Relaxed structures from a DFT study of these cases:
- cleavage on the (001) plane of TaAl3 (I4/mmm); D022 structure
- the (001) surface of TaAl3 (I4/mmm); D022 structure, cut between atomic planes 2.12 Å apart, with Al outermost on one side and Ta and Al on the other

They can include metastable forms, forms that only their symmetry keeps from distorting, and reference structures, such as a clean host or a free molecule. Many lattices were held, and may come from another functional. Learned potentials proposed many of the starting structures, and made any amorphous part.

The crystal (TaAl3), relaxed in r2SCAN with the lattice free:
{"group": "I4/mmm", "cell": {"a": 3.833, "c": 8.496}, "sites": [["Al", "2b", 0, 0, 0.5], ["Al", "4d", 0, 0.5, 0.25], ["Ta", "2a", 0, 0, 0]]}

A slab (12 Al and 4 Ta atoms), relaxed in r2SCAN with the first 6 atoms held:
16
Lattice="3.8329 0 0 0 3.8329 0 0 0 29.5" pbc="T T F"
Al 0 0 12.622
Ta 1.916 1.916 12.622
Al 1.916 0 14.746
Al 0 1.916 14.746
Ta 0 0 16.87
Al 1.916 1.916 16.87
Al 0 1.916 6.404
Al 1.916 1.916 8.338
Ta 0 0 8.36
Al 1.916 0 10.488
Al 0 1.916 10.469
Al 1.916 0 19.023
Al 0 1.916 19.003
Ta 1.916 1.916 21.132
Al 0 0 21.154
Al 1.916 0 23.088

A slab (12 Al and 4 Ta atoms), relaxed in r2SCAN with the first 4 atoms held:
16
Lattice="3.8329 0 0 0 3.8329 0 0 0 27.4" pbc="T T F"
Al 1.916 0 12.622
Al 0 1.916 12.622
Al 0 0 14.746
Ta 1.916 1.916 14.746
Al 0 0 5.979
Ta 1.916 1.916 6.307
Al 1.916 0 8.339
Al 0 1.916 8.339
Al 1.916 1.916 10.425
Ta 0 0 10.527
Al 1.916 0 16.851
Al 0 1.916 16.851
Ta 0 0 19.026
Al 1.916 1.916 18.987
Al 1.916 0 21.094
Al 0 1.916 21.094

The crystal (TaAl3), relaxed in PBEsol with the lattice free:
{"group": "I4/mmm", "cell": {"a": 3.83, "c": 8.503}, "sites": [["Al", "2b", 0, 0, 0.5], ["Al", "4d", 0, 0.5, 0.25], ["Ta", "2a", 0, 0, 0]]}

The crystal (TaAl3), relaxed in RPBE with the lattice free:
{"group": "I4/mmm", "cell": {"a": 3.882, "c": 8.61}, "sites": [["Al", "2b", 0, 0, 0.5], ["Al", "4d", 0, 0.5, 0.25], ["Ta", "2a", 0, 0, 0]]}
